Relaxed surfaces of BaSr3Ti4O12 (P4/mmm)

Miller indices refer to the conventional cell with roughly a = 4.0 Å, c = 15.9 Å. A slab's termination, or an adsorbate's site, needn't be the most stable one. Unless it was free, the lattice is the bulk crystal's, which may come from another functional.

A (100) slab (5 Ba, 60 O, 15 Sr and 20 Ti atoms), relaxed in r2SCAN+rVV10 with the first 40 atoms held:
100
Lattice="3.9188 0 0 0 15.6746 0 0 0 33.4347" pbc="T T F"
O 1.959 0 13.778
O 0 2.045 13.778
Ti 1.959 2.019 13.778
O 1.959 3.954 13.778
O 0 5.898 13.778
Ti 1.959 5.897 13.778
O 1.959 7.837 13.778
O 0 9.777 13.778
Ti 1.959 9.778 13.778
O 1.959 11.721 13.778
O 0 13.63 13.778
Ti 1.959 13.656 13.778
Ba 0 0 15.738
O 1.959 2.045 15.738
Sr 0 3.957 15.738
O 1.959 5.898 15.738
Sr 0 7.837 15.738
O 1.959 9.777 15.738
Sr 0 11.717 15.738
O 1.959 13.63 15.738
O 1.959 0 17.697
O 0 2.045 17.697
Ti 1.959 2.019 17.697
O 1.959 3.954 17.697
O 0 5.898 17.697
Ti 1.959 5.897 17.697
O 1.959 7.837 17.697
O 0 9.777 17.697
Ti 1.959 9.778 17.697
O 1.959 11.721 17.697
O 0 13.63 17.697
Ti 1.959 13.656 17.697
Ba 0 0 19.656
O 1.959 2.045 19.656
Sr 0 3.957 19.656
O 1.959 5.898 19.656
Sr 0 7.837 19.656
O 1.959 9.777 19.656
Sr 0 11.717 19.656
O 1.959 13.63 19.656
Ba 0 0 7.891
O 1.959 2.093 7.878
O 1.959 5.908 7.928
O 1.959 9.766 7.928
O 1.959 13.582 7.878
Sr 0 3.98 8.124
Sr 0 7.837 8.146
Sr 0 11.695 8.124
O 1.959 0 9.749
O 0 2.013 9.813
Ti 1.959 2.005 9.778
Ti 1.959 5.893 9.838
Ti 1.959 9.781 9.838
O 0 13.662 9.813
Ti 1.959 13.67 9.778
O 1.959 3.948 9.871
O 0 5.894 9.879
O 1.959 7.837 9.889
O 0 9.78 9.879
O 1.959 11.726 9.871
Ba 0 0 11.827
O 1.959 2.023 11.813
O 1.959 5.892 11.838
O 1.959 9.782 11.838
O 1.959 13.651 11.813
Sr 0 3.943 11.869
Sr 0 7.837 11.883
Sr 0 11.732 11.869
O 1.959 0 21.607
O 0 2.035 21.617
Ti 1.959 2.017 21.596
O 1.959 3.944 21.607
O 0 5.893 21.594
Ti 1.959 5.894 21.589
O 1.959 7.837 21.61
O 0 9.782 21.594
Ti 1.959 9.781 21.589
O 1.959 11.731 21.607
O 0 13.639 21.617
Ti 1.959 13.658 21.596
O 1.959 2.027 23.597
O 1.959 5.881 23.562
O 1.959 9.793 23.562
O 1.959 13.647 23.597
Ba 0 0 23.659
Sr 0 3.935 23.708
Sr 0 7.837 23.685
Sr 0 11.739 23.708
Ti 1.959 1.989 25.446
Ti 1.959 5.888 25.4
Ti 1.959 9.786 25.4
Ti 1.959 13.685 25.446
O 1.959 0 25.548
O 1.959 3.945 25.513
O 0 5.893 25.465
O 1.959 7.837 25.483
O 0 9.782 25.465
O 1.959 11.73 25.513
O 0 2.01 25.553
O 0 13.665 25.553
